Relaxed surfaces of MgNb2O4 (Pnnm)

Miller indices refer to the conventional cell with roughly a = 5.0 Å, b = 10.6 Å, c = 2.9 Å. A slab's termination, or an adsorbate's site, needn't be the most stable one. Unless it was free, the lattice is the bulk crystal's, which may come from another functional.

A (121) slab (10 Mg, 20 Nb and 40 O atoms), relaxed in r2SCAN:
70
Lattice="5.821 0 0 -2.8831 11.7477 0 0 0 26.4788" pbc="T T F"
O 1.508 2.02 7.389
O 1.404 5.56 7.887
Nb 0.045 0.903 8.357
Nb 2.994 1.025 8.422
O -1.265 11.193 8.518
O 1.446 11.167 8.49
Mg 1.506 3.728 8.607
O 1.263 7.965 8.711
Mg 0.061 9.519 8.695
O -1.431 8.021 8.908
Nb -0.071 6.439 8.985
Nb 2.782 6.56 9.003
O 4.487 1.712 9.658
O 1.41 1.846 9.786
O 2.762 4.662 9.942
O -0.018 4.488 9.975
Nb 1.527 11.518 10.61
O -0.021 10.004 10.735
Nb -1.381 11.649 10.658
Mg -1.489 8.472 10.907
O 3.044 10.087 10.874
Mg -0.001 2.64 10.998
O -0.172 6.873 11.019
O 2.898 6.966 11.134
Nb 4.259 5.319 11.237
Nb 1.355 5.461 11.315
O -0.047 0.73 11.944
O 3.012 0.563 11.964
O 4.345 3.393 12.269
O 1.282 3.571 12.257
Nb 0.061 10.403 12.874
Nb 2.97 10.545 12.941
O -1.491 8.895 13.016
Mg 4.325 1.52 13.239
Mg 2.883 7.394 13.239
O 1.581 8.98 13.172
O 4.185 5.809 13.307
Nb 2.796 4.243 13.538
O 1.437 5.894 13.463
Nb -0.116 4.385 13.605
O -1.337 11.217 14.221
O 1.421 11.396 14.209
O 2.875 2.311 14.535
O -0.184 2.477 14.515
Nb -1.41 9.328 15.163
Nb 1.507 9.469 15.242
O 2.868 7.823 15.345
Mg 2.83 0.401 15.481
O 0.117 7.915 15.46
O 2.722 4.701 15.605
Mg 1.434 6.316 15.572
O -0.033 4.785 15.744
Nb 1.326 3.14 15.821
Nb 4.239 3.271 15.868
O 3.004 10.126 16.537
O -0.037 10.3 16.504
O 1.418 1.195 16.693
O 4.163 1.329 16.82
Nb 2.984 8.228 17.475
Nb 0.016 8.349 17.494
O 1.376 6.768 17.571
Mg -0.116 5.269 17.784
O -1.318 6.823 17.767
Mg -1.561 11.061 17.872
O 1.21 3.595 17.961
O 4.32 3.621 17.989
Nb -0.165 2.016 18.057
Nb 2.783 2.137 18.122
O -1.459 9.228 18.592
O 1.321 1.021 19.09

A (101) slab (10 Mg, 20 Nb and 40 O atoms), relaxed in r2SCAN:
70
Lattice="5.821 0 0 0 10.6037 0 0 0 28.1604" pbc="T T F"
Nb 0.036 2.573 7.537
Nb 2.946 2.729 7.537
O 1.589 1.342 8.286
O 4.3 1.308 8.266
O 1.39 3.994 8.266
O 4.5 3.96 8.286
Mg 0.049 5.332 9.134
Mg 2.96 10.574 9.134
O 1.237 6.781 9.741
O 4.148 9.124 9.741
O 4.38 6.55 9.936
O 1.469 9.356 9.936
Nb 4.403 2.596 9.966
Nb 1.492 2.706 9.966
Nb 2.791 7.87 10.574
Nb 5.701 8.035 10.574
O 2.873 1.289 10.763
O 0.091 1.42 10.845
O 3.001 3.882 10.845
O 5.784 4.013 10.763
Mg 4.317 5.32 11.549
Mg 1.406 10.585 11.549
O 2.865 6.587 12.347
O 5.643 6.743 12.252
O 2.733 9.162 12.252
O 5.775 9.319 12.347
Nb 2.94 2.574 12.498
Nb 0.03 2.728 12.498
Nb 1.328 7.875 13.136
Nb 4.239 8.03 13.136
O 1.393 1.266 13.27
O 4.304 4.035 13.27
O 4.457 1.409 13.373
O 1.546 3.893 13.373
Mg 5.766 0 14.08
Mg 2.856 5.302 14.08
O 4.165 6.711 14.787
O 1.254 9.195 14.787
O 1.408 6.568 14.89
O 4.318 9.337 14.89
Nb 1.472 2.574 15.025
Nb 4.383 2.728 15.025
Nb 5.682 7.876 15.662
Nb 2.771 8.03 15.662
O 5.757 1.285 15.813
O 2.846 4.017 15.813
O 2.979 1.442 15.908
O 0.068 3.86 15.908
Mg 4.305 0.018 16.611
Mg 1.394 5.284 16.611
O 2.71 6.722 17.316
O 5.62 9.183 17.316
O 5.748 6.591 17.397
O 2.838 9.315 17.397
Nb 0.01 2.568 17.586
Nb 2.921 2.733 17.586
O 4.242 1.248 18.225
O 1.332 4.054 18.225
Nb 4.219 7.898 18.194
Nb 1.308 8.008 18.194
O 1.563 1.48 18.42
O 4.474 3.822 18.42
Mg 2.752 0.03 19.027
Mg 5.662 5.272 19.027
O 1.212 6.644 19.875
O 4.322 6.61 19.895
O 1.411 9.296 19.895
O 4.122 9.261 19.875
Nb 2.765 7.875 20.624
Nb 5.675 8.031 20.624

A (111) slab (10 Mg, 20 Nb and 40 O atoms), relaxed in r2SCAN with the first 28 atoms held:
70
Lattice="5.821 0 0 1.469 10.9009 0 0 0 27.8976" pbc="T T F"
Nb 4.253 6.696 11.797
Nb 1.342 6.845 11.833
Mg 5.794 3.984 12.071
Nb 4.424 1.123 12.309
Nb 1.513 1.273 12.345
O 4.342 10.574 12.775
O 1.589 10.686 12.896
O 1.267 5.18 13.129
O 4.335 5.025 13.186
Mg 2.883 9.142 13.301
O 5.783 2.357 13.415
O 3.03 2.202 13.472
O 4.178 7.597 13.706
O 1.424 7.709 13.826
Nb 2.784 6.109 14.257
Nb 5.694 6.259 14.292
Mg 4.325 3.398 14.53
Nb 2.955 0.537 14.768
Nb 5.865 0.686 14.804
O 2.873 9.987 15.235
O 5.941 10.099 15.355
O 2.866 4.439 15.646
O 5.619 4.593 15.589
Mg 1.414 8.555 15.76
O 1.561 1.616 15.932
O 4.314 1.77 15.874
O 2.709 7.011 16.165
O 5.777 7.123 16.286
Nb 1.508 2.217 7.478
Nb 4.42 2.367 7.509
O 5.772 0.828 7.909
O 3.057 0.853 7.94
O 1.407 6.289 8.448
O 2.884 3.423 8.503
O 5.958 3.383 8.525
Mg 5.875 10.246 8.45
O 1.266 8.772 8.818
O 4.387 8.855 8.967
Nb 5.748 7.327 9.366
Nb 2.776 7.463 9.358
Mg 1.536 4.61 9.49
Nb 5.878 1.711 9.852
Nb 2.966 1.824 9.878
O 4.341 0.266 10.346
O 1.568 0.372 10.451
O 5.797 5.636 10.732
O 2.752 5.808 10.656
Mg 4.335 9.709 10.821
O 1.432 2.927 10.945
O 4.483 2.777 11.008
O 5.643 8.173 11.271
O 2.894 8.29 11.363
Nb 1.315 5.536 16.707
Nb 4.227 5.668 16.735
Mg 2.863 2.793 16.923
Nb 4.395 0.088 17.299
Nb 2.952 10.848 17.267
O 1.363 9.412 17.609
O 4.505 9.584 17.841
O 1.411 3.842 17.925
O 4.16 3.976 18.083
Mg 5.685 8.017 18.153
O 2.809 1.25 18.26
O 5.93 0.987 18.385
O 1.2 6.432 18.729
O 4.309 6.477 18.726
Nb 5.645 4.916 19.139
Mg 1.321 2.275 19.196
Nb 2.776 5.04 19.174
O 1.321 4.046 20.315

A (111) slab (20 Mg, 40 Nb and 80 O atoms), relaxed in r2SCAN:
140
Lattice="10.9995 0 0 -1.5548 11.5378 0 0 0 27.0775" pbc="T T F"
Mg 3.175 10.623 7.634
Nb 1.684 0.194 7.723
Nb 0.809 5.951 7.734
Nb 0.636 8.834 7.739
Nb 1.373 3.075 7.77
O -1.028 10.003 8.135
O 0.064 1.529 8.164
O -0.313 4.217 8.191
O -0.74 7.302 8.155
O 5.387 3.792 8.531
O 4.603 9.617 8.455
O 5.498 0.707 8.58
O 4.835 6.606 8.62
Mg 9.365 2.656 8.716
O 2.184 4.751 8.744
Mg 8.606 8.463 8.698
O 2.584 1.697 8.777
O 1.795 7.467 8.75
O 1.541 10.523 8.858
O 8.007 1.264 8.962
O 7.277 7.055 9.03
O 7.839 3.953 9.232
O 7.079 9.755 9.223
Nb 6.425 2.458 9.503
Nb 6.188 5.338 9.491
Nb 5.69 8.198 9.523
Nb 5.436 11.115 9.547
Mg 3.242 6.221 9.694
Mg 3.968 0.575 9.897
Nb 0.915 1.55 10.132
Nb 0.63 4.453 10.141
Nb 0.131 7.322 10.127
Nb -0.11 10.224 10.138
O 10.278 2.87 10.602
O 9.516 8.655 10.588
O 10.012 5.649 10.714
O 9.255 11.413 10.704
O 4.565 5.186 10.862
O 4.034 7.913 10.935
O 3.797 10.95 10.887
O 4.792 2.143 10.95
Mg 8.63 4.139 11.078
Mg 7.87 9.906 11.075
O 2.319 0.367 11.216
O 1.529 6.121 11.182
O 1.784 3.083 11.263
O 1.016 8.844 11.264
O 7.287 2.611 11.448
O 6.523 8.392 11.461
O 7.045 5.382 11.561
O 6.274 11.161 11.574
Nb 6.195 0.947 12.044
Nb 5.657 3.818 11.994
Nb 5.419 6.714 12.028
Nb 4.887 9.581 12.003
Mg 3.165 1.962 12.327
Mg 2.417 7.688 12.258
Nb 0.682 0.063 12.617
Nb 0.137 2.928 12.587
Nb -0.099 5.829 12.618
Nb -0.634 8.691 12.581
O 9.495 4.267 13.035
O 8.723 10.034 13.026
O 10.02 1.241 13.158
O 9.245 7.013 13.165
O 4.528 0.801 13.344
O 3.756 6.567 13.338
O 4.003 3.518 13.414
O 3.232 9.276 13.401
Mg 7.89 5.51 13.539
Mg 7.112 11.279 13.539
O 1.549 1.744 13.677
O 1.024 4.453 13.74
O 0.777 7.502 13.663
O 0.252 10.219 13.734
O 6.534 4.007 13.912
O 5.76 9.779 13.92
O 6.285 6.753 14.043
O 7.057 0.986 14.052
Nb 5.415 2.329 14.497
Nb 4.879 5.191 14.46
Nb 4.644 8.092 14.49
Nb 4.099 10.957 14.46
Mg 2.363 3.332 14.819
Mg 1.615 9.058 14.751
Nb 10.36 4.306 15.049
Nb 9.585 10.073 15.033
Nb -0.107 1.439 15.074
Nb -0.876 7.202 15.083
O 8.735 5.638 15.517
O 7.951 11.396 15.504
O 9.256 2.628 15.616
O 8.492 8.409 15.63
O 3.764 2.176 15.814
O 2.996 7.937 15.815
O 3.252 4.899 15.895
O 2.461 10.653 15.862
Mg 7.91 1.114 16.002
Mg 7.15 6.881 16
O 0.747 3.107 16.142
O -0.011 8.877 16.127
O 0.984 0.07 16.19
O 0.215 5.834 16.215
O 5.767 5.371 16.364
O 4.97 11.145 16.374
O 6.263 2.365 16.49
O 5.501 8.15 16.475
Nb 4.891 0.796 16.94
Nb 4.15 6.567 16.936
Nb 3.866 9.47 16.945
Nb 4.649 3.698 16.951
Mg 0.812 10.445 17.181
Mg 1.538 4.798 17.383
Nb 8.789 11.443 17.531
Nb 10.09 2.822 17.554
Nb 9.592 5.682 17.587
Nb 9.354 8.562 17.574
O 7.941 7.067 17.845
O 8.701 1.265 17.855
O 8.503 3.965 18.048
O 7.773 9.756 18.115
O 3.239 0.497 18.219
O 2.985 3.553 18.327
O 2.596 6.269 18.333
O 2.197 9.323 18.301
Mg 7.174 2.557 18.379
Mg 6.415 8.364 18.362
O -0.055 4.414 18.458
O -0.607 7.228 18.546
O -0.717 10.313 18.498
O 0.178 1.403 18.622
O 5.808 1.017 18.943
O 5.52 3.718 18.922
O 5.093 6.803 18.886
O 4.716 9.491 18.913
Nb 4.144 2.186 19.338
Nb 3.971 5.069 19.344
Nb 3.407 7.945 19.308
Mg 1.606 0.397 19.444
Nb 3.096 10.826 19.355

A (161) slab (16 Mg, 32 Nb and 64 O atoms), relaxed in r2SCAN:
112
Lattice="5.821 0 0 -2.8282 18.5091 0 0 0 27.5436" pbc="T T F"
O 2.688 0.943 7.491
O 0.172 10.059 7.935
O 2.993 9.896 7.952
Mg 0.069 6.361 8.639
Nb -1.406 11.1 8.603
O 0.956 13.219 8.608
Nb 1.676 11.339 8.671
Nb 4.167 0.936 8.806
O 1.405 17.264 8.842
Nb 1.358 1.044 8.881
Mg 1.476 15.163 8.86
O -1.534 17.517 8.9
O -0.248 2.401 9.085
O 1.471 7.62 9.255
O 4.536 7.651 9.311
O 2.921 2.436 9.592
Nb 2.984 8.99 9.86
Mg 4.394 3.798 9.984
Nb 0.136 9.11 9.952
O 3.047 11.136 10.158
O -0.052 11.263 10.213
O 0.009 15.286 10.324
O 2.79 15.389 10.346
Nb -0.068 17.454 10.342
Mg 0.084 13.246 10.392
Nb 2.852 17.524 10.386
O -0.009 5.476 10.542
O 3.075 5.471 10.726
O 4.188 0.416 10.823
O 1.379 0.458 10.982
Nb 1.546 6.866 11.248
Nb 4.456 6.943 11.342
Mg 2.852 1.889 11.494
O 1.613 8.972 11.455
O 4.376 9.111 11.511
Mg -1.425 11.177 11.752
O -1.431 13.268 11.811
Nb -1.523 15.426 11.839
O 1.346 13.407 11.889
O 4.354 3.356 12.023
Nb 1.396 15.519 11.966
O 1.58 3.369 12.187
O -0.132 16.913 12.382
O 2.936 16.918 12.511
Nb 0.071 4.762 12.632
Nb 2.984 4.842 12.75
O 0.144 6.86 12.824
O 2.908 7.011 12.896
Mg -1.442 18.355 12.996
Mg 2.919 9.111 13.087
O 2.924 11.212 13.258
O -0.141 11.366 13.33
Nb 2.846 13.379 13.337
O 2.863 1.28 13.492
Nb -0.067 13.471 13.463
O 0.115 1.287 13.662
O -1.584 14.864 13.882
Nb 4.419 2.681 14.08
O 1.489 14.871 14.051
Nb 1.506 2.773 14.207
O 4.493 4.785 14.214
O 1.428 4.94 14.285
Mg 1.433 7.041 14.456
Mg 2.966 16.306 14.548
O 1.444 9.141 14.648
O 4.208 9.291 14.719
Nb 1.368 11.309 14.794
Nb -1.54 11.39 14.911
O -1.412 17.743 15.033
O 1.656 17.748 15.162
O 2.772 12.783 15.357
O -0.002 12.796 15.52
Nb 2.957 0.632 15.577
Nb 0.054 0.725 15.705
O 3.006 2.744 15.655
O -0.037 2.883 15.732
Mg -0.044 4.975 15.791
O -0.024 7.041 16.033
Mg 1.5 14.262 16.05
O 2.74 7.179 16.089
Nb -0.104 9.209 16.202
Nb 2.806 9.286 16.295
O 2.973 15.693 16.562
O 0.164 15.735 16.721
O 1.277 10.68 16.818
O -1.46 10.676 17.002
O 1.562 0.762 17.198
O 4.343 0.866 17.22
Mg 4.268 2.906 17.152
Nb -1.328 17.137 17.157
Nb 1.592 17.207 17.201
O 4.404 4.889 17.33
O 1.305 5.015 17.385
Nb 4.216 7.042 17.591
Mg -0.042 12.354 17.559
Nb 1.368 7.161 17.684
O 1.431 13.716 17.951
O -0.184 8.5 18.232
O 2.881 8.531 18.288
O -1.221 13.751 18.459
O 3.057 17.144 18.643
Mg 2.876 0.989 18.684
Nb 2.994 15.108 18.663
Nb 0.185 15.216 18.737
O 0.118 17.397 18.702
O 3.396 2.933 18.936
Nb 2.677 4.813 18.873
Nb -0.063 5.052 18.94
Mg 4.283 9.791 18.905
O 4.18 6.093 19.609
O 1.359 6.256 19.592
O 1.664 15.209 20.053

A (141) slab (12 Mg, 24 Nb and 48 O atoms), relaxed in r2SCAN:
84
Lattice="5.821 0 0 0.0549 14.6535 0 0 0 28.2145" pbc="T T F"
O 2.718 2.489 7.55
O 5.601 4.207 8.838
Nb 4.193 2.72 8.852
Nb 1.392 2.84 8.901
O 4.264 0.579 9.277
O 1.324 0.844 9.281
O 2.961 4.338 9.347
Mg 4.465 5.782 9.472
Mg 4.411 13.11 9.696
O 5.758 7.442 9.794
O 3.094 7.508 9.779
O 4.034 11.157 9.83
Nb 1.481 8.848 10.129
Nb 4.438 9.1 10.148
Nb 2.791 1.03 10.715
Nb 5.708 1.113 10.744
O 4.213 2.57 10.925
O 1.406 2.643 11.07
O 2.928 13.53 11.089
O 5.712 13.664 11.092
Mg 2.861 4.163 11.313
Mg 3.082 11.463 11.513
O 4.327 5.702 11.577
O 0.085 9.324 11.62
O 1.557 5.746 11.716
O 2.801 9.467 11.658
Nb 5.843 7.207 11.901
Nb 2.964 7.299 11.965
Nb 1.394 13.958 12.547
Nb 4.308 14.074 12.657
O 2.72 0.872 12.815
O 5.792 0.902 12.939
O 1.489 11.821 12.906
O 4.268 11.98 12.979
Mg 1.388 2.428 13.163
Mg 1.424 9.766 13.202
O 2.839 3.95 13.392
O 4.457 7.538 13.444
O 1.41 7.7 13.475
O 0.088 3.991 13.559
Nb 4.39 5.444 13.718
Nb 1.475 5.552 13.809
Nb 5.76 12.231 14.406
Nb 2.845 12.339 14.496
O 5.825 10.084 14.74
O 1.326 13.793 14.655
O 2.778 10.246 14.77
O 4.396 13.834 14.823
Mg 5.812 8.018 15.012
Mg 5.792 0.702 15.052
O 2.967 5.803 15.236
O 1.388 2.228 15.275
O 5.746 5.962 15.308
O 4.46 2.258 15.4
Nb 2.927 3.71 15.558
Nb 0.02 3.826 15.668
Nb 4.271 10.485 16.249
Nb 1.392 10.576 16.314
O 5.678 12.038 16.499
O 4.434 8.317 16.557
O 1.329 8.46 16.595
O 2.908 12.082 16.637
Mg 4.153 6.321 16.702
Mg 4.374 13.62 16.902
O 5.774 0.487 17.145
O 1.523 4.12 17.123
O 4.307 4.254 17.126
O 2.967 0.56 17.289
Nb 1.472 2.018 17.471
Nb 4.389 2.101 17.499
Nb 2.798 8.684 18.067
Nb 5.755 8.935 18.085
O 3.201 6.627 18.385
O 1.478 10.342 18.421
O 4.141 10.276 18.436
Mg 2.824 4.673 18.519
Mg 2.77 12.002 18.743
O 0.035 2.286 18.933
O 2.916 2.551 18.937
O 4.274 13.446 18.867
Nb 5.788 0.29 19.314
Nb 2.987 0.41 19.363
O 1.635 13.576 19.377
O 4.463 0.641 20.665
